Relaxed surfaces of Tb2Ni2Al (Immm)

Miller indices refer to the conventional cell with roughly a = 4.2 Å, b = 5.4 Å, c = 8.3 Å. A slab's termination, or an adsorbate's site, needn't be the most stable one. Unless it was free, the lattice is the bulk crystal's, which may come from another functional.

A (001) slab (2 Al, 4 Ni and 4 Tb atoms), relaxed in RPBE:
10
Lattice="4.2164 0 0 0 5.4796 0 0 0 23.0534" pbc="T T F"
Tb 0 0 7.871
Ni 2.108 1.31 9.302
Ni 2.108 4.17 9.302
Al 0 2.74 9.399
Tb 0 0 11.171
Tb 2.108 2.74 11.883
Al 2.108 0 13.655
Ni 0 1.43 13.751
Ni 0 4.049 13.751
Tb 2.108 2.74 15.182

A (001) slab with O added as an adsorbate (4 Al, 8 Ni, 1 O and 8 Tb atoms), relaxed in RPBE with the first 12 atoms held:
21
Lattice="4.2164 5.4796 0 -4.2164 5.4796 0 0 0 23.0534" pbc="T T F"
Tb 0 0 6.621
Tb 0 5.48 6.621
Al 0 2.74 8.149
Ni -2.108 4.17 8.052
Ni 2.108 4.17 8.052
Ni -2.108 6.789 8.052
Ni 2.108 6.789 8.052
Al 0 8.219 8.149
Tb 0 0 9.921
Tb 0 5.48 9.921
Tb -2.108 2.74 10.633
Tb 2.108 2.74 10.633
Ni 0 6.856 12.291
Ni 0 9.583 12.291
Ni 0 1.455 12.393
Ni 0 4.025 12.393
Al -2.108 5.48 12.415
Al 2.108 5.48 12.415
Tb -1.753 8.219 14.146
Tb 1.753 8.219 14.146
O 0 8.219 15.256

A (001) slab with O added as an adsorbate (4 Al, 8 Ni, 1 O and 8 Tb atoms), relaxed in RPBE with the first 12 atoms held:
21
Lattice="4.2164 5.4796 0 -4.2164 5.4796 0 0 0 23.0534" pbc="T T F"
Tb 0 0 6.621
Tb 0 5.48 6.621
Al 0 2.74 8.149
Ni -2.108 4.17 8.052
Ni 2.108 4.17 8.052
Ni -2.108 6.789 8.052
Ni 2.108 6.789 8.052
Al 0 8.219 8.149
Tb 0 0 9.921
Tb 0 5.48 9.921
Tb -2.108 2.74 10.633
Tb 2.108 2.74 10.633
Ni -0.1 1.5 12.336
Ni 0.1 3.979 12.336
Al -2.108 5.479 12.257
Ni 0.1 6.979 12.336
Ni -0.1 9.459 12.336
Al 2.108 5.479 12.512
Tb -2.108 3.251 14.069
Tb -2.108 7.707 14.069
O -2.108 5.479 14.169

A (001) slab with CO added as an adsorbate (4 Al, 1 C, 8 Ni, 1 O and 8 Tb atoms), relaxed in RPBE with the first 12 atoms held:
22
Lattice="4.2164 5.4796 0 -4.2164 5.4796 0 0 0 23.0534" pbc="T T F"
Tb 0 0 6.621
Tb 0 5.48 6.621
Al 0 2.74 8.149
Ni -2.108 4.17 8.052
Ni 2.108 4.17 8.052
Ni -2.108 6.789 8.052
Ni 2.108 6.789 8.052
Al 0 8.219 8.149
Tb 0 0 9.921
Tb 0 5.48 9.921
Tb -2.108 2.74 10.633
Tb 2.108 2.74 10.633
Ni 0.026 4.067 12.44
Al -2.063 5.494 12.392
Al 2.107 5.478 12.358
Ni 0.049 9.55 12.429
Ni 0.031 6.901 12.478
Ni 0.039 1.312 12.853
Tb -1.918 8.269 14.014
Tb 2.001 8.254 13.975
C 0.071 1.629 14.607
O 0.674 1.945 15.645

A (001) slab with CO added as an adsorbate (4 Al, 1 C, 8 Ni, 1 O and 8 Tb atoms), relaxed in RPBE with the first 12 atoms held:
22
Lattice="4.2164 5.4796 0 -4.2164 5.4796 0 0 0 23.0534" pbc="T T F"
Tb 0 0 6.621
Tb 0 5.48 6.621
Al 0 2.74 8.149
Ni -2.108 4.17 8.052
Ni 2.108 4.17 8.052
Ni -2.108 6.789 8.052
Ni 2.108 6.789 8.052
Al 0 8.219 8.149
Tb 0 0 9.921
Tb 0 5.48 9.921
Tb -2.108 2.74 10.633
Tb 2.108 2.74 10.633
Al -1.92 5.476 12.262
Ni 0.06 3.893 12.443
Al 2.038 5.446 12.472
Ni 0.09 7.064 12.459
Ni -0.026 1.343 12.572
Ni 0.017 9.727 12.853
C -3.313 5.616 13.856
Tb -2.076 2.845 13.975
Tb -2.076 7.958 14.067
O -3.16 6.123 15.054

A (001) slab with CO added as an adsorbate (4 Al, 1 C, 8 Ni, 1 O and 8 Tb atoms), relaxed in RPBE with the first 12 atoms held:
22
Lattice="4.2164 5.4796 0 -4.2164 5.4796 0 0 0 23.0534" pbc="T T F"
Tb 0 0 6.621
Tb 0 5.48 6.621
Al 0 2.74 8.149
Ni -2.108 4.17 8.052
Ni 2.108 4.17 8.052
Ni -2.108 6.789 8.052
Ni 2.108 6.789 8.052
Al 0 8.219 8.149
Tb 0 0 9.921
Tb 0 5.48 9.921
Tb -2.108 2.74 10.633
Tb 2.108 2.74 10.633
Al -2.108 5.48 12.409
Al 2.108 5.48 12.409
Ni 0 6.969 12.402
Ni 0 9.469 12.402
Ni 0 1.02 12.47
Ni 0 4.459 12.47
C 0 2.74 13.057
Tb -2 8.219 14.059
Tb 2 8.219 14.059
O 0 2.74 14.542

A (001) slab (4 Al, 8 Ni and 8 Tb atoms), relaxed in RPBE with the first 12 atoms held:
20
Lattice="4.2164 5.4796 0 -4.2164 5.4796 0 0 0 23.0534" pbc="T T F"
Tb 0 0 6.621
Tb 0 5.48 6.621
Al 0 2.74 8.149
Ni -2.108 4.17 8.052
Ni 2.108 4.17 8.052
Ni -2.108 6.789 8.052
Ni 2.108 6.789 8.052
Al 0 8.219 8.149
Tb 0 0 9.921
Tb 0 5.48 9.921
Tb -2.108 2.74 10.633
Tb 2.108 2.74 10.633
Al -2.103 5.479 12.404
Al 2.111 5.479 12.407
Ni 0.004 1.426 12.503
Ni 0.005 4.049 12.503
Ni 0.004 6.909 12.505
Ni 0.004 9.534 12.505
Tb -2.104 2.741 13.933
Tb -2.101 8.217 13.932
